Relaxed crystal structures

Rb9Mn2Sb2Cl7 (I4/mmm), relaxed in r2SCAN+rVV10:
{"group": "I4/mmm", "cell": {"a": 4.648, "c": 63.622}, "sites": [["Mn", "4d", 0, 0.5, 0.25], ["Sb", "4e", 0, 0, 0.2745], ["Rb", "2a", 0, 0, 0], ["Cl", "2b", 0, 0, 0.5], ["Cl", "4e", 0, 0, 0.0512], ["Rb", "4e", 0, 0, 0.4485], ["Rb", "4e", 0, 0, 0.1024], ["Cl", "4e", 0, 0, 0.3967], ["Cl", "4e", 0, 0, 0.1529], ["Rb", "4e", 0, 0, 0.3448], ["Rb", "4e", 0, 0, 0.2034]]}

Cs9Bi2Mn2Cl7 (I4/mmm), relaxed in r2SCAN+rVV10:
{"group": "I4/mmm", "cell": {"a": 4.882, "c": 67.306}, "sites": [["Mn", "4d", 0, 0.5, 0.25], ["Bi", "4e", 0, 0, 0.2732], ["Cs", "2a", 0, 0, 0], ["Cl", "2b", 0, 0, 0.5], ["Cl", "4e", 0, 0, 0.0512], ["Cs", "4e", 0, 0, 0.4483], ["Cs", "4e", 0, 0, 0.1024], ["Cl", "4e", 0, 0, 0.3963], ["Cl", "4e", 0, 0, 0.1528], ["Cs", "4e", 0, 0, 0.3444], ["Cs", "4e", 0, 0, 0.2038]]}

Cs4MnSeCl4 (P-4m2), relaxed in r2SCAN+rVV10:
{"group": "P-4m2", "cell": {"a": 4.094, "c": 38.716}, "sites": [["Cl", "1a", 0, 0, 0], ["Mn", "2g", 0, 0.5, 0.0391], ["Se", "2f", 0.5, 0.5, 0.0721], ["Cs", "2e", 0, 0, 0.1316], ["Cl", "2f", 0.5, 0.5, 0.1839], ["Cs", "2e", 0, 0, 0.2366], ["Cl", "2f", 0.5, 0.5, 0.2893], ["Cs", "2e", 0, 0, 0.342], ["Cl", "2f", 0.5, 0.5, 0.3947], ["Cs", "2e", 0, 0, 0.4473], ["Cl", "1c", 0.5, 0.5, 0.5]]}

Rb4MnSeCl4 (P3m1), relaxed in r2SCAN+rVV10:
{"group": "P3m1", "cell": {"a": 4.391, "c": 38.634}, "sites": [["Se", "1a", 0, 0, 0], ["Mn", "1b", "1/3", "2/3", 0.0198], ["Se", "1b", "1/3", "2/3", 0.085], ["Mn", "1c", "2/3", "1/3", 0.1004], ["Cl", "1c", "2/3", "1/3", 0.1615], ["Rb", "1a", 0, 0, 0.2111], ["Cl", "1b", "1/3", "2/3", 0.2632], ["Rb", "1c", "2/3", "1/3", 0.3149], ["Cl", "1a", 0, 0, 0.3671], ["Rb", "1b", "1/3", "2/3", 0.4187], ["Cl", "1c", "2/3", "1/3", 0.4709], ["Rb", "1a", 0, 0, 0.5226], ["Cl", "1b", "1/3", "2/3", 0.5748], ["Rb", "1c", "2/3", "1/3", 0.6265], ["Cl", "1a", 0, 0, 0.6786], ["Rb", "1b", "1/3", "2/3", 0.7303], ["Cl", "1c", "2/3", "1/3", 0.7825], ["Rb", "1a", 0, 0, 0.8342], ["Cl", "1b", "1/3", "2/3", 0.8863], ["Rb", "1c", "2/3", "1/3", 0.9379]]}

Rb4MnTeCl4 (Cm), relaxed in r2SCAN+rVV10:
{"group": "Cm", "cell": {"a": 7.942, "b": 4.413, "c": 38.439, "beta": 93.81}, "sites": [["Rb", "2a", 0, 0, 0], ["Rb", "2a", 0.1189, 0, 0.4903], ["Rb", "2a", 0.2475, 0, 0.7962], ["Rb", "2a", 0.3665, 0, 0.2864], ["Rb", "2a", 0.4951, 0, 0.5922], ["Rb", "2a", 0.6236, 0, 0.8981], ["Rb", "2a", 0.7428, 0, 0.3883], ["Rb", "2a", 0.8713, 0, 0.6942], ["Mn", "2a", 0.384, 0, 0.0951], ["Mn", "2a", 0.6618, 0, 0.177], ["Te", "2a", 0.6947, 0, 0.0669], ["Te", "2a", 0.9792, 0, 0.1529], ["Cl", "2a", 0.0547, 0, 0.3375], ["Cl", "2a", 0.1832, 0, 0.6434], ["Cl", "2a", 0.3117, 0, 0.9492], ["Cl", "2a", 0.4309, 0, 0.4395], ["Cl", "2a", 0.5594, 0, 0.7453], ["Cl", "2a", 0.6777, 0, 0.2382], ["Cl", "2a", 0.807, 0, 0.5414], ["Cl", "2a", 0.9356, 0, 0.8473]]}

K4MnSCl4 (P3m1), relaxed in r2SCAN+rVV10:
{"group": "P3m1", "cell": {"a": 4.187, "c": 36.615}, "sites": [["S", "1a", 0, 0, 0], ["Mn", "1b", "1/3", "2/3", 0.0201], ["S", "1b", "1/3", "2/3", 0.0854], ["Mn", "1c", "2/3", "1/3", 0.1006], ["Cl", "1c", "2/3", "1/3", 0.1652], ["K", "1a", 0, 0, 0.2148], ["Cl", "1b", "1/3", "2/3", 0.2669], ["K", "1c", "2/3", "1/3", 0.3185], ["Cl", "1a", 0, 0, 0.3706], ["K", "1b", "1/3", "2/3", 0.4222], ["Cl", "1c", "2/3", "1/3", 0.4744], ["K", "1a", 0, 0, 0.526], ["Cl", "1b", "1/3", "2/3", 0.5781], ["K", "1c", "2/3", "1/3", 0.6297], ["Cl", "1a", 0, 0, 0.6819], ["K", "1b", "1/3", "2/3", 0.7335], ["Cl", "1c", "2/3", "1/3", 0.7856], ["K", "1a", 0, 0, 0.8372], ["Cl", "1b", "1/3", "2/3", 0.8893], ["K", "1c", "2/3", "1/3", 0.9408]]}
